Relaxed surfaces of Ca2Pt6Si3 (P-62m)

Miller indices refer to the conventional cell with roughly a = 7.4 Å, c = 4.2 Å. A slab's termination, or an adsorbate's site, needn't be the most stable one. Unless it was free, the lattice is the bulk crystal's, which may come from another functional.

A (10-10) slab (8 Ca, 24 Pt and 12 Si atoms), relaxed in r2SCAN:
44
Lattice="4.1667 0 0 0 14.6278 0 0 0 27.688" pbc="T T F"
Si 2.083 2.582 7.504
Pt 0 1.557 7.601
Pt 2.083 4.88 7.786
Pt 0 6.614 8.848
Pt 0 13.783 8.91
Pt 2.083 1.098 9.523
Ca 0 10.778 9.512
Ca 0 3.668 9.58
Pt 2.083 8.388 9.681
Si 2.083 5.969 9.841
Si 2.083 13.248 9.822
Si 2.083 2.331 11.497
Si 2.083 9.723 11.531
Ca 0 0.022 11.674
Ca 0 7.352 11.722
Pt 2.083 4.839 11.87
Pt 2.083 12.167 11.89
Pt 0 2.903 12.461
Pt 0 10.249 12.469
Pt 2.083 1.45 13.844
Pt 0 5.279 13.844
Si 2.083 6.405 13.844
Pt 2.083 8.738 13.844
Pt 0 12.627 13.844
Si 2.083 13.755 13.844
Pt 0 2.903 15.227
Pt 0 10.249 15.219
Pt 2.083 4.839 15.818
Pt 2.083 12.167 15.798
Ca 0 0.022 16.014
Ca 0 7.352 15.966
Si 2.083 2.331 16.191
Si 2.083 9.723 16.157
Si 2.083 5.969 17.847
Si 2.083 13.248 17.866
Pt 2.083 8.388 18.007
Ca 0 3.668 18.108
Pt 2.083 1.098 18.165
Ca 0 10.778 18.176
Pt 0 6.614 18.84
Pt 0 13.783 18.778
Pt 2.083 4.88 19.903
Pt 0 1.557 20.087
Si 2.083 2.582 20.184

A (10-10) slab (4 Ca, 12 Pt and 6 Si atoms), relaxed in r2SCAN with the first 8 atoms held:
22
Lattice="4.1667 0 0 0 7.3139 0 0 0 26.3144" pbc="T T F"
Si 2.083 2.301 11.495
Ca 0 0 11.733
Pt 2.083 4.792 11.878
Pt 0 2.864 12.47
Pt 2.083 1.387 13.844
Pt 0 5.243 13.844
Si 2.083 6.369 13.844
Pt 0 2.864 15.218
Si 2.083 2.628 7.46
Pt 0 1.612 7.557
Pt 2.083 4.901 7.798
Pt 0 6.555 8.839
Pt 2.083 1.099 9.504
Ca 0 3.632 9.586
Si 2.083 5.969 9.876
Pt 2.083 4.843 15.877
Ca 0 7.292 15.987
Si 2.083 2.375 16.154
Si 2.083 5.94 17.918
Pt 2.083 1.068 18.028
Ca 0 3.545 18.111
Pt 0 6.55 18.783

A (11-20) slab (6 Ca, 18 Pt and 9 Si atoms), relaxed in r2SCAN with the first 11 atoms held:
33
Lattice="4.1667 0 0 0 12.668 0 0 0 24.8558" pbc="T T F"
Ca 0 4.223 11.167
Ca 0 8.445 11.167
Pt 0 1.374 11.96
Pt 0 11.294 11.96
Si 2.083 6.334 12.112
Si 2.083 2.349 12.523
Si 2.083 10.319 12.523
Pt 0 6.334 13.238
Pt 2.083 0 13.437
Pt 2.083 4.368 13.689
Pt 2.083 8.3 13.689
Ca 0 2.148 7.706
Ca 0 10.52 7.706
Pt 0 4.95 8.306
Pt 0 7.719 8.306
Si 2.083 0 8.501
Si 2.083 4.065 8.897
Si 2.083 8.603 8.897
Pt 0 0 9.586
Pt 2.083 6.334 9.781
Pt 2.083 2.013 10.007
Pt 2.083 10.655 10.007
Ca 0 2.065 14.853
Ca 0 10.603 14.853
Pt 0 4.844 15.57
Pt 0 7.824 15.57
Si 2.083 0 15.744
Si 2.083 3.962 16.282
Pt 2.083 6.334 16.269
Si 2.083 8.706 16.282
Pt 0 0 16.986
Pt 2.083 1.856 17.124
Pt 2.083 10.812 17.124

A (31-40) slab (12 Ca, 36 Pt and 18 Si atoms), relaxed in r2SCAN with the first 29 atoms held:
66
Lattice="4.1667 0 0 0 26.3706 0 0 0 27.3858" pbc="T T F"
Pt 2.083 8.674 11.758
Si 2.083 17.39 11.835
Pt 0 6.66 11.87
Pt 0 1.54 12.018
Pt 2.083 19.9 12.061
Ca 0 11.157 12.223
Si 2.083 2.633 12.289
Si 2.083 13.447 12.545
Pt 2.083 4.896 12.849
Ca 0 22.314 12.808
Pt 0 25.271 12.78
Pt 2.083 15.773 13.515
Pt 0 13.76 13.627
Si 2.083 24.49 13.592
Pt 2.083 0.63 13.818
Pt 0 8.639 13.775
Si 2.083 9.733 14.046
Ca 0 18.257 13.98
Si 2.083 20.547 14.302
Pt 0 6 14.537
Ca 0 3.043 14.565
Pt 2.083 11.996 14.606
Si 2.083 5.219 15.348
Pt 2.083 22.873 15.272
Pt 0 20.859 15.384
Pt 0 15.739 15.532
Pt 2.083 7.729 15.575
Ca 0 25.356 15.736
Si 2.083 16.832 15.802
Pt 0 4.12 7.52
Ca 0 1.196 7.733
Si 2.083 3.317 8.224
Pt 2.083 5.68 8.696
Ca 0 23.354 8.934
Si 2.083 25.668 9.095
Ca 0 7.983 9.197
Pt 0 11.011 9.321
Pt 2.083 1.712 9.907
Si 2.083 10.222 10.027
Pt 0 25.963 10.121
Pt 0 20.788 10.269
Ca 0 4.058 10.438
Pt 2.083 12.636 10.422
Si 2.083 21.82 10.57
Si 2.083 6.41 10.85
Ca 0 15.058 10.955
Pt 0 18.105 11.062
Pt 2.083 24.102 11.076
Si 2.083 1.293 16.041
Pt 2.083 19.085 16.101
Pt 0 12.972 16.315
Ca 0 10.067 16.4
Pt 2.083 14.603 16.738
Pt 2.083 3.567 16.991
Pt 0 1.599 17.182
Si 2.083 12.271 17.196
Pt 0 22.887 17.236
Ca 0 6.002 17.528
Si 2.083 23.856 17.582
Si 2.083 8.277 17.816
Pt 2.083 26.139 17.814
Pt 2.083 10.462 18.589
Pt 0 3.554 19.014
Pt 0 8.597 18.993
Si 2.083 4.503 19.374
Pt 2.083 6.781 19.598

A (21-30) slab (10 Ca, 30 Pt and 15 Si atoms), relaxed in r2SCAN with the first 22 atoms held:
55
Lattice="4.1667 0 0 0 19.3507 0 0 0 27.8432" pbc="T T F"
Pt 0 1.499 12.019
Pt 0 6.611 12.337
Ca 0 15.204 12.298
Si 2.083 2.563 12.388
Pt 2.083 8.627 12.408
Pt 0 18.152 12.538
Ca 0 11.058 13.096
Pt 2.083 4.766 13.151
Si 2.083 17.3 13.276
Si 2.083 13.309 13.625
Pt 2.083 0.429 13.729
Pt 0 8.41 14.413
Ca 0 2.764 14.692
Pt 0 13.522 14.731
Si 2.083 9.474 14.782
Pt 2.083 15.538 14.802
Pt 0 5.712 14.932
Pt 2.083 11.677 15.545
Ca 0 17.969 15.49
Si 2.083 4.861 15.67
Si 2.083 0.87 16.019
Pt 2.083 7.34 16.123
Ca 0 1.539 7.732
Pt 0 4.47 7.766
Si 2.083 3.611 8.392
Ca 0 16.564 8.563
Si 2.083 18.877 8.921
Pt 2.083 5.92 9.084
Pt 0 13.886 9.651
Ca 0 8.166 9.781
Pt 2.083 1.864 9.928
Pt 0 19.067 9.963
Si 2.083 14.876 10.051
Pt 0 11.15 10.164
Ca 0 4.15 10.67
Pt 2.083 17.113 10.739
Si 2.083 10.38 10.88
Si 2.083 6.46 11.293
Pt 2.083 12.805 11.345
Pt 0 15.383 16.771
Pt 0 1.108 17.178
Pt 2.083 3.071 17.162
Ca 0 9.589 17.159
Pt 0 12.477 17.31
Si 2.083 16.399 17.256
Pt 2.083 18.626 17.7
Pt 2.083 14.068 17.778
Ca 0 5.448 17.912
Si 2.083 11.719 18.163
Si 2.083 7.687 18.406
Pt 0 2.882 19.18
Pt 2.083 9.791 19.382
Si 2.083 3.793 19.62
Pt 0 7.902 19.61
Pt 2.083 6.041 20.048
